Relaxed surfaces of Cu2MgGeSe4 (Pmn21)

Miller indices refer to the conventional cell with roughly a = 8.0 Å, b = 6.8 Å, c = 6.5 Å. A slab's termination, or an adsorbate's site, needn't be the most stable one. Unless it was free, the lattice is the bulk crystal's, which may come from another functional.

A (010) slab (8 Cu, 4 Ge, 4 Mg and 16 Se atoms), relaxed in r2SCAN+rVV10:
32
Lattice="6.5452 0 0 0 7.9961 0 0 0 25.8647" pbc="T T F"
Se 4.124 1.897 7.081
Se 4.124 6.099 7.081
Cu 6.298 2.008 7.878
Cu 6.298 5.989 7.878
Se 0.939 0 8.074
Ge 3.356 0 8.282
Mg 3.471 3.998 8.421
Se 0.842 3.998 8.476
Mg 0.089 0 10.522
Se 4.042 0 10.585
Ge 0.083 3.998 10.752
Se 4.238 3.998 10.862
Cu 3.311 1.975 11.733
Cu 3.311 6.021 11.733
Se 0.922 2.074 11.878
Se 0.922 5.923 11.878
Se 4.195 1.925 13.986
Se 4.195 6.072 13.986
Cu 0.039 2.023 14.132
Cu 0.039 5.973 14.132
Se 0.965 0 15.002
Ge 3.355 0 15.112
Se 0.77 3.998 15.28
Mg 3.361 3.998 15.343
Mg 0.199 0 17.444
Se 4.114 0 17.388
Ge 0.084 3.998 17.582
Se 4.212 3.998 17.791
Cu 3.025 1.991 17.987
Cu 3.025 6.006 17.987
Se 0.851 2.101 18.783
Se 0.851 5.895 18.783

A (110) slab (8 Cu, 4 Ge, 4 Mg and 16 Se atoms), relaxed in r2SCAN+rVV10:
32
Lattice="6.5452 0 0 0 10.5161 0 0 0 23.7776" pbc="T T F"
Se 0.721 2.448 7.102
Se 4.228 10.337 7.619
Mg 3.011 1.984 8.044
Cu 6.438 0.497 8.1
Se 0.819 6.064 8.32
Ge 0.091 3.912 8.874
Se 4.228 4.029 8.854
Cu 2.969 6.006 9.12
Se 1.005 9.556 9.55
Ge 3.403 9.69 9.741
Cu 0.217 7.349 10.206
Se 4.318 7.549 10.204
Cu 3.297 3.067 10.846
Se 0.909 3.148 11.013
Mg 0.107 0.695 11.3
Se 4.069 0.807 11.372
Se 0.797 6.669 12.406
Mg 3.38 6.781 12.478
Se 4.182 4.328 12.765
Cu 0.025 4.409 12.932
Cu 3.49 0.127 13.572
Se 1.045 10.443 13.574
Ge 0.13 8.302 14.036
Se 4.278 8.436 14.228
Cu 6.242 1.47 14.658
Se 0.955 3.447 14.923
Ge 3.364 3.564 14.904
Se 4.092 1.412 15.458
Mg 6.284 5.493 15.733
Cu 3.165 6.979 15.678
Se 0.956 7.655 16.159
Se 3.994 5.028 16.676
